Relaxed structures from a DFT study of SiH4 adsorbed on bare Co(0001)

They can include metastable forms and reference structures, such as a clean host or a free molecule. Learned potentials proposed many of the starting structures, and made any amorphous part.

A slab (64 Co, 4 H and 1 Si atoms, net moment 115.2 μB), relaxed in r2SCAN+rVV10 with the first 32 atoms held:
69
Lattice="9.8533 0 0 -4.9267 8.5332 0 0 0 23" pbc="T T F"
Co 0 1.422 5
Co 2.463 1.422 5
Co 4.927 1.422 5
Co 7.39 1.422 5
Co -1.232 3.555 5
Co 1.232 3.555 5
Co 3.695 3.555 5
Co 6.158 3.555 5
Co -2.463 5.689 5
Co 0 5.689 5
Co 2.463 5.689 5
Co 4.927 5.689 5
Co -3.695 7.822 5
Co -1.232 7.822 5
Co 1.232 7.822 5
Co 3.695 7.822 5
Co 1.232 0.711 7.001
Co 3.695 0.711 7.001
Co 6.158 0.711 7.001
Co 8.622 0.711 7.001
Co 0 2.844 7.001
Co 2.463 2.844 7.001
Co 4.927 2.844 7.001
Co 7.39 2.844 7.001
Co -1.232 4.978 7.001
Co 1.232 4.978 7.001
Co 3.695 4.978 7.001
Co 6.158 4.978 7.001
Co -2.463 7.111 7.001
Co 0 7.111 7.001
Co 2.463 7.111 7.001
Co 4.927 7.111 7.001
Co 6.13 3.572 9.045
Co -0.031 1.44 9.057
Co 2.435 1.428 9.094
Co 4.885 1.438 9.065
Co 7.36 1.439 9.061
Co -1.261 3.574 9.061
Co 1.198 3.568 9.062
Co 3.657 3.576 9.056
Co -2.498 5.717 9.065
Co -0.035 5.71 9.054
Co 2.427 5.71 9.051
Co 4.89 5.712 9.056
Co -3.715 7.844 9.094
Co -1.279 7.849 9.11
Co 1.196 7.842 9.054
Co 3.667 7.845 9.062
Co 6.147 0.727 10.974
Co 8.587 0.725 11.011
Co -0.03 2.867 11.011
Co 2.439 2.874 10.997
Co 4.903 2.881 10.972
Co 7.353 2.866 10.977
Co -1.251 4.98 10.974
Co 1.207 4.984 10.969
Co 3.66 4.998 10.977
Co 6.115 4.98 10.972
Co 0.004 7.109 10.981
Co 2.445 7.129 10.969
Co 4.888 7.117 10.997
Co 1.178 0.742 11.085
Co 3.725 0.767 11.087
Co -2.497 7.057 11.087
H -0.021 1.434 12.052
H 4.038 0.605 12.679
H -2.2 6.868 12.679
Si 2.462 0.002 12.782
H 2.278 0.108 14.248

A slab (64 Co, 4 H and 1 Si atoms, net moment 115 μB), relaxed in r2SCAN+rVV10 with the first 32 atoms held:
69
Lattice="9.8533 0 0 -4.9267 8.5332 0 0 0 23" pbc="T T F"
Co 0 1.422 5
Co 2.463 1.422 5
Co 4.927 1.422 5
Co 7.39 1.422 5
Co -1.232 3.555 5
Co 1.232 3.555 5
Co 3.695 3.555 5
Co 6.158 3.555 5
Co -2.463 5.689 5
Co 0 5.689 5
Co 2.463 5.689 5
Co 4.927 5.689 5
Co -3.695 7.822 5
Co -1.232 7.822 5
Co 1.232 7.822 5
Co 3.695 7.822 5
Co 1.232 0.711 7.001
Co 3.695 0.711 7.001
Co 6.158 0.711 7.001
Co 8.622 0.711 7.001
Co 0 2.844 7.001
Co 2.463 2.844 7.001
Co 4.927 2.844 7.001
Co 7.39 2.844 7.001
Co -1.232 4.978 7.001
Co 1.232 4.978 7.001
Co 3.695 4.978 7.001
Co 6.158 4.978 7.001
Co -2.463 7.111 7.001
Co 0 7.111 7.001
Co 2.463 7.111 7.001
Co 4.927 7.111 7.001
Co 3.662 3.572 9.049
Co -0.027 1.439 9.065
Co 2.423 1.428 9.08
Co 4.884 1.44 9.068
Co 7.352 1.444 9.056
Co -1.269 3.577 9.053
Co 1.197 3.574 9.054
Co 6.121 3.581 9.065
Co -2.504 5.715 9.063
Co -0.041 5.714 9.061
Co 2.429 5.708 9.056
Co 4.897 5.714 9.059
Co -3.732 7.843 9.132
Co -1.266 7.844 9.056
Co 1.198 7.843 9.058
Co 3.662 7.84 9.057
Co 3.68 0.723 11.017
Co 6.136 0.733 10.979
Co 8.58 0.736 10.961
Co -0.032 2.885 10.978
Co 2.442 2.867 10.973
Co 4.896 2.861 10.978
Co 7.356 2.873 10.979
Co -1.257 4.986 10.98
Co 1.199 4.994 10.972
Co 3.654 4.971 10.972
Co 6.146 5.009 10.99
Co -0.003 7.115 11.004
Co 2.413 7.117 10.975
Co 1.181 0.804 11.095
Co -2.442 7.11 11.078
Co 4.816 7.082 11.064
H -1.222 7.758 12.05
H 4.468 7.234 12.643
H 0.994 0.9 12.729
Si -3.783 7.771 12.765
H -3.581 7.607 14.223

A slab (64 Co, 4 H and 1 Si atoms, net moment 115 μB), relaxed in r2SCAN+rVV10 with the first 32 atoms held:
69
Lattice="9.8533 0 0 -4.9267 8.5332 0 0 0 23" pbc="T T F"
Co 0 1.42 5
Co 2.46 1.42 5
Co 4.93 1.42 5
Co 7.39 1.42 5
Co -1.23 3.56 5
Co 1.23 3.56 5
Co 3.7 3.56 5
Co 6.16 3.56 5
Co -2.46 5.69 5
Co 0 5.69 5
Co 2.46 5.69 5
Co 4.93 5.69 5
Co -3.7 7.82 5
Co -1.23 7.82 5
Co 1.23 7.82 5
Co 3.7 7.82 5
Co 1.23 0.71 7
Co 3.7 0.71 7
Co 6.16 0.71 7
Co 8.62 0.71 7
Co 0 2.84 7
Co 2.46 2.84 7
Co 4.93 2.84 7
Co 7.39 2.84 7
Co -1.23 4.98 7
Co 1.23 4.98 7
Co 3.7 4.98 7
Co 6.16 4.98 7
Co -2.46 7.11 7
Co 0 7.11 7
Co 2.46 7.11 7
Co 4.93 7.11 7
Co 1.185 3.578 9.048
Co -0.037 1.442 9.062
Co 2.426 1.439 9.057
Co 4.884 1.444 9.059
Co 7.351 1.446 9.057
Co -1.271 3.583 9.066
Co 3.651 3.578 9.053
Co 6.118 3.576 9.055
Co -2.501 5.709 9.052
Co -0.051 5.721 9.081
Co 2.418 5.713 9.056
Co 4.889 5.713 9.057
Co -3.731 7.846 9.058
Co -1.271 7.847 9.13
Co 1.182 7.839 9.067
Co 3.654 7.846 9.052
Co 1.202 0.709 10.984
Co 6.135 0.735 10.963
Co 8.599 0.729 10.98
Co -0.034 2.862 10.976
Co 2.416 2.885 10.969
Co 4.895 2.888 10.975
Co 7.357 2.854 10.98
Co -1.279 4.982 11.018
Co 1.198 4.985 10.974
Co 3.661 5 10.97
Co 6.1 4.984 10.998
Co 2.451 7.122 10.979
Co 4.884 7.13 10.976
Co 3.66 0.822 11.066
Co -2.539 7.096 11.069
Co 0.041 7.106 11.097
H -2.58 5.712 12.046
H 3.951 1.035 12.66
H 0.209 7.207 12.729
Si -1.299 7.918 12.763
H -1.574 7.8 14.213

A slab (64 Co, 4 H and 1 Si atoms, net moment 102.9 μB), relaxed in rev-vdW-DF2 with the first 32 atoms held:
69
Lattice="9.8918 0 0 -4.9459 8.5665 0 0 0 23.0897" pbc="T T F"
Co 0 1.428 5.019
Co 2.473 1.428 5.019
Co 4.946 1.428 5.019
Co 7.419 1.428 5.019
Co -1.237 3.569 5.019
Co 1.237 3.569 5.019
Co 3.709 3.569 5.019
Co 6.182 3.569 5.019
Co -2.473 5.711 5.019
Co 0 5.711 5.019
Co 2.473 5.711 5.019
Co 4.946 5.711 5.019
Co -3.709 7.853 5.019
Co -1.237 7.853 5.019
Co 1.237 7.853 5.019
Co 3.709 7.853 5.019
Co 1.237 0.714 7.028
Co 3.709 0.714 7.028
Co 6.182 0.714 7.028
Co 8.656 0.714 7.028
Co 0 2.855 7.028
Co 2.473 2.855 7.028
Co 4.946 2.855 7.028
Co 7.419 2.855 7.028
Co -1.237 4.997 7.028
Co 1.237 4.997 7.028
Co 3.709 4.997 7.028
Co 6.182 4.997 7.028
Co -2.473 7.139 7.028
Co 0 7.139 7.028
Co 2.473 7.139 7.028
Co 4.946 7.139 7.028
Co 0.003 1.426 9.05
Co 2.483 1.413 9.082
Co 4.951 1.421 9.056
Co 7.423 1.422 9.069
Co -1.23 3.569 9.069
Co 1.242 3.562 9.068
Co 3.713 3.565 9.065
Co 6.189 3.566 9.063
Co -2.465 5.71 9.056
Co 0.008 5.706 9.064
Co 2.481 5.707 9.063
Co 4.952 5.71 9.065
Co 1.245 7.849 9.064
Co -3.692 7.851 9.082
Co -1.238 7.853 9.082
Co 3.719 7.852 9.068
Co 6.207 0.71 11.005
Co 8.649 0.709 11.029
Co 0.001 2.864 11.029
Co 2.48 2.865 11.016
Co 4.957 2.868 11.002
Co 7.418 2.856 11.005
Co -1.221 4.978 11.005
Co 1.247 4.987 11.001
Co 3.713 4.995 11.005
Co 6.177 4.982 11.002
Co 0.036 7.118 10.999
Co 2.487 7.135 11.001
Co 4.941 7.128 11.016
Co 1.202 0.734 11.069
Co 3.775 0.744 11.069
Co -2.466 7.067 11.069
H 0.024 1.414 12.048
H 4.093 0.651 12.634
H -2.226 6.838 12.634
Si -2.465 8.563 12.742
H 2.356 0.069 14.227

A slab (64 Co, 4 H and 1 Si atoms, net moment 105.1 μB), relaxed in vdW-DF2 with the first 32 atoms held:
69
Lattice="10.2031 0 0 -5.1016 8.8362 0 0 0 23.8165" pbc="T T F"
Co 0 1.472 5.178
Co 2.55 1.472 5.178
Co 5.102 1.472 5.178
Co 7.652 1.472 5.178
Co -1.276 3.681 5.178
Co 1.276 3.681 5.178
Co 3.826 3.681 5.178
Co 6.377 3.681 5.178
Co -2.55 5.891 5.178
Co 0 5.891 5.178
Co 2.55 5.891 5.178
Co 5.102 5.891 5.178
Co -3.826 8.1 5.178
Co -1.276 8.1 5.178
Co 1.276 8.1 5.178
Co 3.826 8.1 5.178
Co 1.276 0.736 7.25
Co 3.826 0.736 7.25
Co 6.377 0.736 7.25
Co 8.928 0.736 7.25
Co 0 2.945 7.25
Co 2.55 2.945 7.25
Co 5.102 2.945 7.25
Co 7.652 2.945 7.25
Co -1.276 5.155 7.25
Co 1.276 5.155 7.25
Co 3.826 5.155 7.25
Co 6.377 5.155 7.25
Co -2.55 7.363 7.25
Co 0 7.363 7.25
Co 2.55 7.363 7.25
Co 5.102 7.363 7.25
Co 0.009 1.467 9.336
Co 3.833 3.676 9.348
Co 6.389 3.675 9.341
Co 0.01 5.882 9.344
Co 2.561 5.885 9.35
Co 5.11 5.887 9.348
Co 1.288 8.096 9.344
Co 2.566 1.45 9.389
Co 5.1 1.459 9.356
Co 7.662 1.466 9.354
Co -1.265 3.677 9.354
Co 1.28 3.67 9.352
Co -2.539 5.899 9.356
Co -3.799 8.099 9.389
Co -1.278 8.101 9.398
Co 3.839 8.101 9.352
Co 6.41 0.729 11.337
Co 7.647 2.949 11.342
Co 2.562 2.968 11.346
Co 5.117 2.962 11.338
Co -1.253 5.13 11.337
Co 1.288 5.14 11.342
Co 6.371 5.133 11.338
Co 3.83 5.152 11.349
Co 0.055 7.332 11.327
Co 5.088 7.343 11.347
Co 2.569 7.36 11.342
Co 8.921 0.729 11.375
Co 1.242 0.756 11.446
Co 0.003 2.955 11.375
Co 3.895 0.775 11.456
Co -2.55 7.285 11.457
H -0.012 1.479 12.382
H 4.037 0.606 13.146
H -2.333 7.247 13.146
Si 2.515 0.021 13.199
H 2.218 0.193 14.64

A slab (64 Co, 4 H and 1 Si atoms, net moment 107.7 μB), relaxed in RPBE with the first 32 atoms held:
69
Lattice="10.0524 0 0 -5.0262 8.7056 0 0 0 23.4646" pbc="T T F"
Co 0 1.451 5.101
Co 2.513 1.451 5.101
Co 5.027 1.451 5.101
Co 7.539 1.451 5.101
Co -1.257 3.627 5.101
Co 1.257 3.627 5.101
Co 3.77 3.627 5.101
Co 6.282 3.627 5.101
Co -2.513 5.804 5.101
Co 0 5.804 5.101
Co 2.513 5.804 5.101
Co 5.026 5.804 5.101
Co -3.77 7.98 5.101
Co -1.257 7.98 5.101
Co 1.257 7.98 5.101
Co 3.77 7.98 5.101
Co 1.257 0.725 7.142
Co 3.77 0.725 7.142
Co 6.282 0.725 7.142
Co 8.796 0.725 7.142
Co 0 2.901 7.142
Co 2.513 2.901 7.142
Co 5.027 2.901 7.142
Co 7.539 2.901 7.142
Co -1.257 5.079 7.142
Co 1.257 5.079 7.142
Co 3.77 5.079 7.142
Co 6.282 5.079 7.142
Co -2.513 7.255 7.142
Co 0 7.255 7.142
Co 2.513 7.255 7.142
Co 5.027 7.255 7.142
Co 2.518 1.437 9.245
Co 5.021 1.447 9.216
Co 7.538 1.45 9.221
Co -0.001 1.452 9.207
Co -1.256 3.629 9.221
Co 1.255 3.622 9.222
Co 3.766 3.627 9.217
Co 6.283 3.627 9.212
Co -2.512 5.81 9.216
Co 0.001 5.803 9.217
Co 2.514 5.803 9.216
Co 5.025 5.808 9.217
Co -3.755 7.983 9.245
Co -1.264 7.985 9.247
Co 1.258 7.98 9.217
Co 3.774 7.984 9.222
Co 6.303 0.723 11.178
Co 8.787 0.726 11.207
Co -0.005 2.909 11.207
Co 2.514 2.914 11.194
Co 5.032 2.918 11.175
Co 7.532 2.906 11.177
Co -1.244 5.062 11.178
Co 1.264 5.069 11.176
Co 3.767 5.08 11.18
Co 6.272 5.065 11.175
Co 0.035 7.235 11.179
Co 5.016 7.248 11.194
Co 2.525 7.253 11.176
Co 1.218 0.748 11.265
Co 3.831 0.758 11.261
Co -2.511 7.186 11.262
H 0.011 1.445 12.227
H 4.119 0.63 12.858
H -2.256 7 12.859
Si -2.505 8.702 12.955
H 2.384 0.075 14.443

The free adsorbate (4 H and 1 Si atoms), relaxed in RPBE:
5
pbc="F F F"
Si 0 0 0
H 0.263 -1.383 -0.5
H -1.461 0.164 0.267
H 0.432 0.993 -1.03
H 0.765 0.226 1.263
